Relaxed structures: amorphous SiO2/HfO2 with an oxide layer of 50% B and 50% Be

Each slab has the added oxide between SiO2 below and HfO2 above. Learned potentials melted, quenched and relaxed it. DFT then relaxed only its middle, for up to 12 steps.

A slab (B4Be4Hf24O106Si24), relaxed in r2SCAN:
162
Lattice="10.5 0 0 0 10.5 0 0 0 28" pbc="T T F"
O 7.487 4.775 5.113
O 4.785 4.361 5.222
O 6.222 2.207 5.385
O 9.976 4.324 5.546
O 2.153 3.563 5.582
O 9.567 6.902 5.578
Si 6.265 3.812 5.671
O 1.538 8.068 5.798
O 0.274 1.742 5.872
Si 8.825 5.439 5.876
O 6.051 10.086 5.945
O 8.296 1.01 6.039
O 9.984 9.557 5.967
Si 0.625 3.317 6.116
Si 3.409 4.463 6.105
O 2.889 5.972 6.127
O 4.306 8.141 6.202
Si 10.488 8.053 6.316
Si 6.728 1.001 6.369
Si 9.77 0.587 6.46
Si 2.859 7.511 6.567
Si 5.507 8.925 6.948
O 6.395 3.799 7.292
O 8.242 5.737 7.362
O 6.797 7.999 7.386
O 3.838 4.085 7.639
O 0.604 3.731 7.67
O 6.477 1.127 7.997
O 0.049 7.833 7.968
O 9.853 0.628 8.066
Si 7.15 6.618 8.179
O 2.609 7.785 8.15
Si 5.287 4.387 8.301
O 4.895 9.647 8.267
O 5.663 5.964 8.367
Si 1.245 8.173 9.001
Si 5.829 0.17 9.103
Si 0.915 3.556 9.217
Si 0.141 0.63 9.493
O 1.108 1.964 9.549
O 1.011 9.72 9.546
O 2.127 4.54 9.707
O 7.718 6.649 9.691
O 5.367 3.743 9.788
O 10.104 4.206 9.921
O 6.96 9.851 9.947
O 5.069 1.16 10.115
O 1.197 7.107 10.219
O 9.588 0.84 10.748
O 7.432 2.384 10.684
Si 5.794 2.502 10.73
Si 1.956 5.77 10.771
O 5.268 8.11 10.803
O 3.393 6.264 11.284
Si 7.719 6.482 11.304
Si 6.56 9.001 11.269
Si 10.062 4.561 11.507
Si 8.705 1.934 11.595
O 9.07 5.772 11.795
O 7.72 8.026 11.819
Si 4.221 7.513 11.881
O 1.035 5.112 11.958
O 6.533 5.626 12.007
O 9.644 3.14 12.13
O 5.327 2.454 12.285
O 3.252 8.753 12.307
O 6.127 9.979 12.461
O 8.005 1.446 13.017
B 5.784 5.835 13.18
O 5.016 7.008 13.179
Hf 5.645 0.972 13.525
O 1.268 10.163 13.49
Si 2.822 9.586 13.602
O 3.902 0.138 14.131
O 5.756 5.017 14.222
B 7.956 2.099 14.294
B 0.848 9.138 14.311
O 8.652 3.1 14.721
O 2.075 8.451 14.655
O 10.104 8.835 14.677
O 6.903 1.498 15.021
O 0.623 3.567 15.148
B 0.916 4.778 15.139
O 1.046 6.048 15.243
Be 4.925 5.295 15.465
O 3.756 6.347 15.585
Be 2.376 7.072 15.559
Be 9.587 3.343 15.918
Si 9.209 8.938 16.042
O 7.819 9.703 16.013
O 5.117 4.698 16.935
O 9.271 7.547 16.914
O 9.368 2.033 16.988
O 9.584 4.611 17.019
O 5.519 2.1 17.144
O 2.061 7.489 17.126
O 10.033 9.864 17.113
Hf 7.186 0.919 17.193
O 2.222 2.224 17.296
O 5.498 10.125 17.299
O 2.245 10.247 17.285
O 2.099 5.022 17.473
Hf 0.383 6.21 17.579
Hf 3.873 6.272 17.641
Hf 3.892 1.003 17.722
Hf 0.577 1.078 17.666
O 5.826 7.058 17.733
Be 7.05 6.486 18.491
O 7.43 2.526 18.635
Hf 5.649 3.645 18.59
Hf 9.158 3.608 18.726
Hf 2.205 3.613 18.841
Hf 5.722 8.803 18.798
Hf 2.129 8.887 18.761
Hf 9.221 8.875 18.865
O 0.389 7.719 19.021
O 3.851 7.848 18.977
O 7.567 10.309 18.98
O 0.394 2.532 19.071
O 3.967 2.511 19.094
O 7.356 5.078 19.083
O 7.592 7.756 19.174
O 3.972 5.018 19.274
O 0.28 5.08 19.27
O 0.454 10.332 19.306
O 3.894 10.303 19.314
O 2.18 3.907 20.907
O 5.683 3.904 20.905
O 9.177 3.906 20.904
O 2.184 9.157 20.911
O 5.678 9.155 20.905
O 9.179 9.155 20.908
O 2.18 1.185 21.103
O 5.678 1.183 21.104
O 9.18 1.182 21.102
O 2.181 6.435 21.102
O 5.68 6.432 21.099
O 9.181 6.434 21.102
Hf 0.43 0.072 21.392
Hf 3.929 0.07 21.393
Hf 7.428 0.07 21.39
Hf 0.429 5.322 21.389
Hf 3.93 5.32 21.388
Hf 7.429 5.32 21.388
Hf 2.18 2.658 22.492
Hf 5.679 2.658 22.492
Hf 9.178 2.658 22.489
Hf 2.182 7.906 22.494
Hf 5.68 7.907 22.49
Hf 9.18 7.907 22.493
O 0.429 1.513 22.916
O 3.928 1.511 22.919
O 7.43 1.512 22.914
O 0.427 3.954 22.863
O 3.931 3.953 22.864
O 7.43 3.954 22.866
O 0.431 6.761 22.916
O 3.931 6.759 22.915
O 7.43 6.761 22.914
O 0.429 9.203 22.867
O 3.933 9.202 22.87
O 7.427 9.204 22.864

A slab (B4Be4Hf24O106Si24), relaxed in r2SCAN:
162
Lattice="10.5 0 0 0 10.5 0 0 0 28" pbc="T T F"
O 8.751 1.072 5.236
O 0.899 1.515 5.353
O 9.747 3.645 5.443
O 7.981 8.925 5.513
O 6.188 0.344 5.714
O 9.071 6.394 5.72
O 3.649 1.097 5.768
Si 9.928 2.061 5.824
Si 7.746 10.481 5.953
O 7.373 4.471 6.092
Si 8.949 4.845 6.225
Si 2.13 1.106 6.351
Si 8.864 7.868 6.395
O 10.311 8.581 6.474
Si 5.07 1.144 6.566
O 5.533 2.681 6.732
O 1.906 10.106 6.928
Si 6.373 3.944 7.243
O 9.815 1.931 7.453
O 2.064 2.247 7.485
O 8.029 0.079 7.559
O 5.334 5.141 7.584
Si 0.784 9.171 7.611
O 9.45 4.824 7.782
O 8.181 7.773 7.88
O 4.922 0.519 8.066
O 1.421 7.861 8.297
Si 9.256 0.728 8.392
O 7.304 3.575 8.536
O 10.433 10.126 8.623
O 3.167 4.187 8.733
Si 2.384 2.801 8.948
Si 4.35 5.271 8.852
O 3.718 6.763 8.932
Si 8.509 4.528 9.076
Si 7.76 7.436 9.382
Si 2.384 7.499 9.535
Si 4.732 0.922 9.631
O 7.825 5.866 9.61
O 3.28 1.661 9.72
O 0.986 2.954 9.654
O 8.7 1.211 9.818
O 6.271 7.868 9.833
O 5.142 5.094 10.267
O 2.639 8.902 10.32
O 5.693 2.01 10.385
O 9.289 3.979 10.356
O 8.834 8.164 10.362
O 5.23 10.103 10.412
O 1.585 6.491 10.537
Si 0.148 3.347 10.947
Si 5.729 8.73 11.102
Si 8.9 1.272 11.423
O 10.242 2.058 11.811
Si 8.614 8.784 11.828
Si 6.038 2.244 11.938
O 1.037 4.262 11.875
Si 4.881 5.135 11.861
Si 1.752 5.694 11.942
O 4.44 8.215 11.936
Si 3.058 9.14 11.901
O 9.159 10.283 11.96
O 7.655 2.068 12.103
O 3.314 5.427 12.143
O 7.02 8.828 12.116
O 3.471 0.156 12.284
O 5.325 3.625 12.399
O 9.747 8.029 12.798
O 5.735 5.948 12.942
O 1.86 8.776 12.86
O 0.893 6.397 13.132
B 10.033 6.625 13.067
O 5.596 1.29 13.189
O 9.067 5.761 13.232
Be 0.536 8.934 13.466
Si 4.075 0.701 13.707
O 3.127 1.906 14.156
Be 8.669 5.028 14.488
O 8.213 0.155 14.605
O 7.577 3.894 14.573
Hf 5.608 4.868 14.655
O 10.433 9.676 14.727
O 4.567 10.054 14.7
O 3.574 4.883 14.928
B 8.937 9.563 14.917
Hf 7.133 1.777 15.044
O 8.527 8.349 15.246
O 5.494 2.985 15.546
Hf 2.378 2.831 15.788
B 2.719 5.56 15.765
Be 5.517 9.843 15.846
O 1.461 4.941 15.916
O 9.082 5.518 15.92
O 6.501 5.87 16.038
B 0.528 9.946 16.019
O 0.597 2.213 16.269
O 1.79 9.824 16.29
O 2.999 6.703 16.416
O 6.118 0.723 16.542
O 8.287 2.303 16.517
O 6.287 8.786 16.687
O 3.279 1.293 16.778
Hf 7.776 7.396 16.875
Hf 7.803 4.256 16.991
O 10.01 10.23 16.968
O 3.373 3.7 17.315
Hf 0.18 5.514 17.409
Hf 4.852 2.469 17.474
O 9.875 7.354 17.507
Hf 9.923 1.825 17.813
O 9.636 3.875 17.981
O 6.203 3.816 18.125
Hf 2.756 10.373 18.131
O 4.17 8.958 18.154
Hf 3.195 7.202 18.316
Hf 6.539 10.088 18.335
O 7.672 5.87 18.393
O 8.009 8.665 18.536
O 1.54 8.704 18.64
Hf 10.084 9.016 18.65
O 8.204 0.843 18.759
O 4.817 0.921 18.843
O 1.039 0.968 18.81
O 1.442 6.098 18.779
Be 6.193 5.235 18.902
O 4.842 6.19 18.856
O 2.956 4.875 20.472
O 6.458 4.877 20.47
O 9.964 4.883 20.475
O 2.958 10.127 20.467
O 6.462 10.126 20.468
O 9.957 10.132 20.47
O 2.959 2.153 20.664
O 6.461 2.153 20.664
O 9.96 2.16 20.661
O 2.959 7.402 20.666
O 6.461 7.403 20.665
O 9.961 7.409 20.664
Hf 1.207 1.042 20.95
Hf 4.709 1.04 20.951
Hf 8.211 1.041 20.953
Hf 1.209 6.29 20.959
Hf 4.709 6.289 20.955
Hf 8.212 6.292 20.954
Hf 2.959 3.625 22.055
Hf 6.46 3.624 22.053
Hf 9.961 3.626 22.056
Hf 2.961 8.876 22.052
Hf 6.462 8.876 22.053
Hf 9.961 8.878 22.054
O 1.21 4.919 22.435
O 4.708 4.918 22.428
O 8.207 4.918 22.425
O 1.208 10.171 22.422
O 4.709 10.168 22.424
O 8.208 10.169 22.428
O 1.208 2.476 22.479
O 4.71 2.476 22.478
O 8.212 2.477 22.481
O 1.21 7.73 22.482
O 4.71 7.727 22.479
O 8.211 7.727 22.481

A slab (B4Be4Hf24O106Si24), relaxed in r2SCAN:
162
Lattice="10.5 0 0 0 10.5 0 0 0 29" pbc="T T F"
O 8.5 3.417 5.375
O 6.526 1.433 5.893
Si 7.221 2.867 6.295
O 3.839 0.305 6.463
O 5.876 3.805 6.508
Si 9.366 3.855 6.765
Si 5.399 0.698 6.86
O 9.153 5.465 6.917
O 0.466 3.497 6.984
O 6.089 9.77 7.127
O 1.533 9.385 7.314
Si 2.679 0.043 7.611
O 8.234 2.994 7.647
O 3.312 3.668 7.608
O 7.688 7.738 7.705
O 1.906 1.447 7.843
Si 4.943 3.433 7.818
Si 1.785 3.06 7.91
O 5.182 1.82 8.05
Si 8.811 6.591 8.038
O 10.291 7.312 8.23
Si 6.584 8.789 8.295
Si 1.046 8.331 8.493
O 2.461 7.602 8.936
O 5.242 8.067 8.917
O 5.672 4.279 8.998
O 3.459 9.999 8.957
O 8.081 5.749 9.235
O 7.314 9.8 9.344
O 1.367 3.552 9.406
Si 3.756 8.474 9.489
O 0.505 9.265 9.707
Si 6.82 5.013 9.967
O 7.533 1.392 10.539
Si 7.818 10.326 10.745
Si 0.622 3.715 10.864
O 9.788 2.796 10.992
O 7.413 3.908 10.967
O 6.286 6.138 11.035
O 0.203 5.272 11.115
O 3.626 8.438 11.06
Si 8.22 2.592 11.342
Si 0.145 9.303 11.252
O 9.332 10.223 11.289
O 10.314 7.804 11.794
O 7.002 9.492 11.845
Be 3.174 7.405 11.994
O 1.348 9.993 12.049
O 1.571 3.315 12.123
Si 0.363 6.373 12.304
O 4.238 6.469 12.537
Si 5.828 6.316 12.58
O 1.953 6.538 12.639
O 7.932 2.147 12.894
O 2.746 1.32 13.342
O 3.637 4.028 13.433
O 5.931 4.889 13.404
O 6.447 7.603 13.403
Si 7.115 9.122 13.41
Si 2.381 2.887 13.455
Be 3.181 5.809 13.499
Si 1.9 10.428 13.504
O 10.055 5.904 13.64
B 5.055 3.863 13.716
O 5.465 2.546 13.823
Si 6.791 1.626 13.93
O 6.425 0.038 14.029
O 2.813 9.265 14.143
O 8.523 9.039 14.198
O 0.566 0.103 14.429
O 1.71 3.083 14.908
O 3.384 6.455 14.917
O 9.93 2.596 15.16
Si 10.194 6.294 15.227
O 0.534 7.744 15.177
O 7.598 2.002 15.325
B 8.654 3.021 15.275
O 8.248 4.273 15.386
Hf 9.954 9.468 15.525
O 4.807 4.406 15.69
Be 4.618 5.938 15.675
Hf 2.537 8.097 15.743
B 0.629 2.933 15.759
O 0.755 5.342 15.971
O 8.91 6.533 16.169
O 5.559 6.887 16.442
O 8.862 0.195 16.63
O 4.271 8.957 16.672
Be 7.875 1.448 16.791
B 5.407 8.152 16.832
O 1.427 9.597 16.872
O 0.778 3.019 17.128
Si 4.782 3.701 17.116
Hf 8.141 4.926 17.294
O 4.599 2.103 17.376
O 2.543 6.874 17.448
O 8.508 2.751 17.576
O 6.33 8.763 17.698
O 6.254 4.056 17.789
Hf 1.45 5 17.8
O 6.817 0.817 17.872
O 3.357 4.149 17.882
O 9.832 8.499 17.969
Hf 4.92 0.033 18.159
O 9.923 5.035 18.357
Si 1.437 10.222 18.374
O 2.795 0.632 18.485
Hf 8.685 10.203 18.571
O 0.122 0.646 18.727
O 7.841 6.389 18.804
Hf 9.898 2.711 19.131
Hf 3.309 2.523 19.312
Hf 6.66 2.49 19.315
Hf 9.75 7.087 19.293
Hf 2.987 7.449 19.338
O 4.684 6.431 19.383
Hf 6.292 7.5 19.387
O 1.227 6.353 19.492
O 1.369 3.456 19.633
O 4.646 8.999 19.644
O 1.582 9.098 19.579
O 4.994 1.157 19.745
O 8.41 1.272 19.757
O 8.223 3.788 19.849
O 4.874 3.61 19.877
O 8.154 8.75 19.856
O 3.025 2.515 21.428
O 6.521 2.519 21.431
O 10.027 2.522 21.427
O 3.026 7.767 21.419
O 6.526 7.77 21.424
O 10.025 7.772 21.427
O 3.025 5.041 21.615
O 6.527 5.045 21.618
O 10.024 5.049 21.625
O 3.027 10.293 21.622
O 6.528 10.298 21.616
O 10.027 10.299 21.614
Hf 1.272 3.93 21.91
Hf 4.775 3.926 21.909
Hf 8.276 3.933 21.912
Hf 1.276 9.181 21.906
Hf 4.777 9.18 21.906
Hf 8.277 9.181 21.906
Hf 3.026 1.264 23.012
Hf 6.527 1.264 23.012
Hf 10.027 1.265 23.008
Hf 3.027 6.514 23.003
Hf 6.527 6.517 23.007
Hf 10.027 6.519 23.012
O 1.275 0.115 23.435
O 4.779 0.117 23.433
O 8.277 0.116 23.434
O 1.272 2.558 23.384
O 4.772 2.559 23.388
O 8.278 2.557 23.382
O 1.278 5.368 23.436
O 4.776 5.368 23.429
O 8.274 5.369 23.441
O 1.278 7.809 23.378
O 4.775 7.809 23.377
O 8.275 7.811 23.38

A slab (B4Be4Hf24O106Si24), relaxed in r2SCAN:
162
Lattice="10.5 0 0 0 10.5 0 0 0 28" pbc="T T F"
O 1.021 2.878 5.29
O 8.848 3.365 5.269
O 9.662 0.844 5.42
O 8.934 8.699 5.417
O 3.728 3.622 5.455
O 1.872 5.429 5.476
O 8.555 5.945 5.499
O 5.6 1.878 5.758
Si 10.038 2.383 5.809
O 6.349 4.383 5.751
Si 2.183 3.877 5.885
Si 7.954 4.515 6.015
O 3.03 7.819 6.103
Si 5.149 3.364 6.203
Si 9.135 7.288 6.218
Si 8.817 10.15 6.152
O 4.617 9.996 6.272
O 7.244 10.468 6.268
Si 1.817 6.752 6.431
O 0.26 7.228 6.396
Si 5.798 0.552 6.648
Si 4.233 8.568 6.938
O 5.679 7.827 7.133
O 10.024 2.492 7.437
O 2.139 3.711 7.506
O 8.171 4.303 7.631
O 8.223 7.359 7.577
O 9.385 9.998 7.653
O 4.959 3.397 7.831
O 2.187 6.271 7.943
O 5.723 0.973 8.23
Si 6.803 7.678 8.302
Si 9.48 3.697 8.379
O 0.044 4.913 8.482
Si 1.66 4.864 8.538
O 3.749 8.803 8.452
O 1.15 9.013 8.45
Si 10.202 9.527 8.934
Si 5.398 2.376 9.009
O 6.172 6.477 9.214
Si 2.459 8.709 9.426
O 7.076 8.861 9.396
O 10.414 0.431 9.744
O 6.678 2.95 9.822
O 9.339 2.952 9.77
O 2.186 4.742 10.049
O 9.559 8.489 9.993
O 4.244 2.257 10.17
O 2.339 7.351 10.344
Si 9.843 1.665 10.609
O 2.631 9.839 10.557
Si 8.078 8.487 10.653
Si 6.215 6.46 10.839
Si 2.069 5.972 11.101
O 7.712 7.001 11.193
Si 6.74 3.587 11.326
O 5.888 4.978 11.325
O 8.526 1.13 11.395
O 5.144 7.467 11.532
O 0.454 2.185 11.634
Si 4.435 2.047 11.778
O 0.593 5.976 11.804
O 7.882 9.433 11.931
O 8.135 3.859 11.972
O 4.437 0.48 12.093
Si 3.133 10.007 12.086
B 8.14 0.215 12.315
O 5.847 2.617 12.286
O 3.111 5.563 12.319
O 3.289 2.872 12.672
B 4.557 7.706 12.749
O 3.549 8.625 12.816
O 2.042 0.277 12.935
Be 8.901 3.771 13.206
Si 2.968 4.319 13.35
Si 0.384 5.572 13.353
Hf 0.968 1.822 13.503
O 7.964 0.506 13.632
O 1.32 4.175 13.589
O 9.38 5.183 13.798
O 9.381 2.462 13.902
O 4.932 7.08 13.909
O 1.019 6.668 14.317
B 8.438 1.531 14.401
O 0.245 0.362 14.657
O 3.671 4.563 14.824
O 2.085 2.179 15.312
Be 8.778 5.494 15.303
O 7.935 1.7 15.645
Hf 4.863 6.205 15.627
O 6.859 5.818 15.686
O 9.324 6.825 16.072
Hf 1.338 0.296 16.188
O 9.086 4.313 16.204
Hf 0.955 6.929 16.248
O 3.046 7.198 16.35
O 3.452 9.985 16.513
Hf 2.92 3.433 16.665
O 0.689 8.889 16.77
O 4.737 2.512 16.927
O 1.471 4.952 16.892
Hf 8.686 2.767 17.125
Hf 7.587 7.103 17.089
O 8.076 9.064 17.088
O 10.279 1.244 17.18
O 5.519 7.588 17.183
Be 5.691 3.616 17.532
O 4.681 4.883 17.472
Hf 4.366 0.708 17.751
O 2.356 1.66 17.768
Hf 3.784 8.24 17.898
O 6.187 10.39 17.904
B 7.463 9.967 17.964
O 7.061 3.313 18.107
O 0.469 6.901 18.412
Hf 9.91 8.716 18.468
O 10.252 3.39 18.677
Hf 0.909 5.013 18.847
Hf 0.669 1.531 18.929
O 2.774 3.905 18.893
Be 3.932 5.165 18.876
O 8.345 7.043 18.89
O 3.211 6.606 18.99
O 3.424 10.01 19.021
O 8.375 10.293 18.951
O 0.639 10.124 19.12
O 4.479 1.578 20.606
O 9.727 1.575 20.586
O 4.477 5.077 20.605
O 9.727 5.071 20.59
O 4.48 8.572 20.604
O 9.727 8.576 20.588
O 1.951 1.575 20.793
O 7.198 1.572 20.79
O 1.953 5.071 20.795
O 7.198 5.073 20.783
O 1.954 8.576 20.794
O 7.199 8.572 20.78
Hf 3.069 3.322 21.091
Hf 8.316 3.323 21.068
Hf 3.07 6.824 21.088
Hf 8.318 6.822 21.068
Hf 3.068 10.325 21.087
Hf 8.316 10.322 21.067
Hf 0.475 1.572 22.176
Hf 5.734 1.571 22.187
Hf 0.479 5.07 22.178
Hf 5.735 5.072 22.184
Hf 0.478 8.573 22.175
Hf 5.736 8.57 22.183
O 9.684 3.322 22.543
O 9.685 6.823 22.542
O 9.683 10.328 22.541
O 1.627 3.32 22.612
O 4.44 3.326 22.564
O 6.883 3.323 22.601
O 1.625 6.822 22.605
O 4.439 6.824 22.564
O 6.883 6.822 22.599
O 1.624 10.323 22.608
O 4.439 10.325 22.559
O 6.882 10.316 22.601

A slab (B4Be4Hf24O106Si24), relaxed in r2SCAN:
162
Lattice="10.5 0 0 0 10.5 0 0 0 28" pbc="T T F"
O 0.058 4.29 5.14
O 0.013 8.662 5.132
O 9.067 2.102 5.249
O 8.322 10.027 5.211
O 1.52 6.485 5.383
O 8.272 7.332 5.406
O 6.614 1.457 5.53
O 2.605 4.09 5.505
O 2.578 8.879 5.472
O 8.034 4.657 5.602
Si 9.26 3.594 5.809
Si 9.034 8.709 5.782
Si 8.101 0.973 5.885
Si 1.323 4.971 5.88
Si 1.286 8.006 5.861
O 4.821 10.1 5.896
O 4.25 2.17 5.989
O 4.728 7.453 6.026
O 4.949 4.838 6.328
Si 3.943 8.838 6.322
Si 5.319 1.043 6.385
Si 3.852 3.66 6.418
Si 8.076 6.075 6.41
Si 5.199 6.271 7.032
O 6.773 6.34 7.293
O 9.481 3.463 7.426
O 9.126 8.83 7.406
O 8.233 0.871 7.508
O 1.112 4.947 7.508
O 9.29 6.03 7.491
O 1.049 8.034 7.473
O 3.565 8.89 7.901
O 5.707 0.946 7.976
O 3.523 3.583 7.978
Si 10.117 4.784 8.13
Si 10.39 8.672 8.409
O 4.507 6.543 8.48
O 0.186 10.294 8.515
Si 7.152 0.854 8.727
O 1.491 1.993 8.755
Si 4.044 7.946 9.138
Si 2.716 2.974 9.264
O 7.549 2.281 9.413
Si 0.575 0.933 9.566
O 9.635 4.375 9.637
O 7.394 10.037 9.608
O 10.344 8.175 9.935
O 5.338 8.441 9.95
O 3.686 2.029 10.158
Si 8.814 3.003 10.17
O 2.843 7.833 10.222
O 9.927 1.818 10.287
O 2.094 4.116 10.272
Si 6.308 9.478 10.676
O 1.211 10.461 10.766
O 5.47 0.285 11.07
Si 0.301 9.171 11.172
Si 4.771 1.716 11.305
O 5.821 2.9 11.321
O 8.153 3.455 11.574
Si 1.939 4.547 11.848
Si 2.63 7.527 11.799
O 7.082 8.772 11.905
O 9.509 9.784 11.886
B 6.842 3.487 12.057
O 2.734 5.962 12.058
O 1.108 8.129 12.182
O 0.411 4.908 12.341
O 4.056 1.437 12.748
O 3.647 8.406 12.689
O 2.482 3.443 12.828
Si 8.333 9.23 12.852
O 6.543 4.071 13.201
Be 2.838 2.172 13.437
O 9.103 8.009 13.621
Be 3.87 0.384 13.844
Si 10.446 5.053 13.89
Be 0.262 8.055 13.868
B 4.278 8.44 13.917
O 7.785 10.326 13.889
O 8.809 5.133 14.113
O 4.789 9.718 14.243
Be 7.511 4.199 14.356
O 0.325 6.556 14.528
O 2.643 1.055 14.58
O 0.798 9.324 14.569
O 4.362 7.403 14.746
O 0.457 3.84 14.813
O 6.971 7.93 15.133
O 7.591 2.807 15.191
Hf 8.63 6.816 15.326
Hf 6.681 9.88 15.473
B 6.414 2.423 15.58
O 6.604 5.229 15.579
O 5.258 3.219 15.787
Hf 1.424 0.028 15.898
B 5.468 4.56 15.939
O 5.991 1.201 16.088
Hf 5.462 7.08 16.396
O 9.663 8.134 16.475
O 4.489 5.234 16.567
O 0.195 1.525 16.672
O 1.776 5.38 16.694
Hf 0.309 3.731 16.779
O 9.637 5.493 16.783
O 5.284 9.051 16.808
O 1.961 8.75 17.038
O 7.977 10.23 17.069
O 3.011 0.548 17.213
Hf 0.784 7.046 17.24
Hf 4.513 1.72 17.516
O 7.423 6.953 17.463
O 9.059 3.277 17.793
Hf 9.048 1.24 18.026
O 4.111 7.138 18.014
Hf 3.137 5.178 18.213
Hf 8.644 8.612 18.238
Hf 3.711 9.13 18.172
Hf 8.219 5.185 18.364
O 4.027 3.327 18.49
O 1.372 3.77 18.577
O 5.085 0.258 18.68
O 10.085 10.084 18.662
O 6.609 4.046 18.766
O 9.853 7.148 18.825
O 1.744 6.542 19.021
O 7.608 1.187 19.596
O 10.079 1.765 19.847
O 2.532 9.536 19.828
O 9.62 4.902 19.949
O 7.49 6.096 20.055
O 7.662 8.927 20.111
O 4.073 5.31 20.171
O 4.978 8.684 20.253
Hf 0.581 3.479 20.417
Hf 5.565 3.792 20.438
Hf 6.007 0.03 20.52
Hf 0.867 0.134 20.452
O 4.87 1.87 20.593
Hf 0.473 6.741 20.674
O 0.015 8.71 20.789
O 1.894 2.03 20.944
Hf 6.144 7.213 21.2
Hf 8.564 1.715 21.363
O 1.509 4.936 21.423
O 7.198 3.21 21.484
Hf 8.353 5.023 21.58
Hf 3.353 8.85 21.655
Hf 8.737 8.993 21.821
O 6.075 5.286 21.886
O 2.056 7.263 21.881
O 7.387 0.171 22.028
O 9.885 0.265 21.973
Hf 3.48 1.62 22.026
O 9.661 3.403 22.005
Hf 3.363 5.523 21.986
O 9.436 6.683 22.066
O 4.671 10.431 22.146
O 2.158 10.412 22.185
O 4.441 7.236 22.419
O 3.81 3.57 22.5
O 7.204 7.971 22.593

A slab (B4Be4Hf24O106Si24), relaxed in r2SCAN:
162
Lattice="10.5 0 0 0 10.5 0 0 0 28" pbc="T T F"
O 4.976 3.59 5.265
O 7.311 4.863 5.316
O 5.118 6.359 5.325
O 6.064 8.851 5.377
O 5.819 0.955 5.466
O 8.28 0.032 5.597
O 0.345 1.408 5.643
O 8.697 2.614 5.571
O 3.318 1.573 5.743
Si 5.746 4.946 5.781
Si 4.845 2.131 6.017
O 3.46 8.271 5.98
Si 6.719 10.214 6.002
Si 9.296 1.217 6.147
Si 8.514 4.124 6.128
O 9.864 5.05 6.074
Si 5.002 7.804 6.055
Si 1.825 1.175 6.321
O 1.703 10.051 6.327
O 1.164 7.209 6.532
Si 2.095 8.552 6.807
Si 0.31 5.913 7.106
O 5.679 4.941 7.414
O 5.481 2.404 7.527
O 1.847 2.175 7.609
O 7.958 3.794 7.625
O 6.62 9.999 7.639
O 5.318 7.782 7.655
O 9.252 0.925 7.776
O 1.253 4.799 7.838
Si 6.4 3.652 8.098
O 9.771 6.56 8.131
O 2.117 8.838 8.405
Si 1.799 3.466 8.587
Si 5.643 9.071 8.588
O 8.858 8.914 8.805
O 4.357 10.012 8.906
Si 9.049 0.036 9.121
O 3.212 3.968 9.234
Si 9.36 7.49 9.366
Si 2.85 9.819 9.469
O 6.593 3.324 9.651
O 2.346 0.798 9.779
O 0.883 2.906 9.844
O 10.336 0.382 10.036
O 6.094 8.424 9.989
O 7.796 0.396 10.127
O 8.203 6.63 10.105
O 2.996 6.444 10.252
Si 1.022 1.406 10.522
Si 3.562 4.936 10.495
O 10.451 7.857 10.567
O 5.172 5.141 10.664
O 2.602 9.042 10.852
Si 6.229 3.96 11.07
Si 2.948 7.578 11.406
Si 7.897 6.234 11.641
Si 5.835 8.348 11.587
Si 7.685 10.496 11.693
O 7.518 4.688 11.764
O 3.05 4.324 11.897
O 8.745 9.279 12.023
O 1.125 1.341 12.112
O 5.563 2.923 12.084
O 4.395 7.862 12.085
Si 9.869 8.118 12.058
O 6.254 9.834 12.101
O 6.766 7.207 12.245
O 9.194 6.697 12.521
O 1.928 7.119 12.528
O 8.01 1.244 12.655
Hf 4.121 3.472 13.321
Be 1.851 1.333 13.426
O 0.072 8.516 13.519
Be 1.302 7.638 13.725
O 3.163 1.937 13.819
Si 8.268 1.375 14.244
O 9.718 2.139 14.505
O 0.794 5.177 14.58
O 5.513 4.364 14.681
O 3.182 5.025 14.679
B 2.028 5.67 14.723
O 1.156 0.746 14.937
O 8.513 10.382 14.873
O 7.162 2.244 15.011
Hf 8.92 8.416 14.98
O 2.035 7.097 15.057
B 0.071 1.516 15.326
Be 4.568 5.501 15.264
O 9.501 6.56 15.327
O 4.422 7.367 15.296
O 5.783 10.104 15.364
B 10.366 5.563 15.566
B 3.165 7.81 15.558
O 7.096 7.765 15.582
Be 5.67 8.61 15.566
O 2.829 8.925 16.28
Hf 6.316 3.444 16.352
O 10.207 8.885 16.562
O 10.432 1.444 16.721
O 4.962 1.94 16.809
O 10.455 4.961 16.767
O 4.925 5.268 16.839
Hf 1.223 10.251 16.828
Hf 6.286 0.276 17.085
O 7.541 4.895 17.218
Hf 6.439 6.716 17.288
O 5.501 8.634 17.276
O 7.48 2.083 17.581
O 8.037 10.134 18.031
O 2.675 0.115 18.142
O 2.644 3.522 18.192
O 2.844 7.006 18.212
Hf 9.295 5.276 18.318
Hf 9.173 1.577 18.377
O 8.029 7.111 18.355
Hf 3.842 8.717 18.374
Hf 3.823 1.962 18.455
Hf 3.698 5.194 18.486
Hf 9.335 8.637 18.46
O 0.047 10.38 18.796
O 5.149 0.096 18.854
O 9.918 3.398 18.884
O 5.128 3.516 18.946
O 10.443 6.926 18.914
O 5.257 6.82 18.957
O 3.979 1.701 20.537
O 9.23 1.697 20.536
O 3.981 5.194 20.531
O 9.228 5.199 20.532
O 3.978 8.71 20.529
O 9.227 8.709 20.528
O 1.254 1.699 20.735
O 6.504 1.696 20.725
O 1.251 5.196 20.729
O 6.503 5.192 20.732
O 1.252 8.7 20.725
O 6.501 8.695 20.729
Hf 0.138 3.446 21.023
Hf 5.386 3.442 21.023
Hf 0.139 6.949 21.015
Hf 5.391 6.944 21.019
Hf 0.136 10.449 21.02
Hf 5.385 10.446 21.017
Hf 2.722 1.697 22.123
Hf 7.969 1.693 22.118
Hf 2.724 5.196 22.114
Hf 7.974 5.193 22.117
Hf 2.723 8.701 22.113
Hf 7.974 8.698 22.114
O 4.014 3.448 22.495
O 6.821 3.442 22.547
O 9.261 3.448 22.491
O 1.573 3.45 22.549
O 1.577 6.949 22.537
O 4.015 6.95 22.484
O 6.827 6.944 22.543
O 9.266 6.95 22.485
O 1.57 10.446 22.546
O 4.012 10.449 22.491
O 6.818 10.446 22.543
O 9.261 10.445 22.492
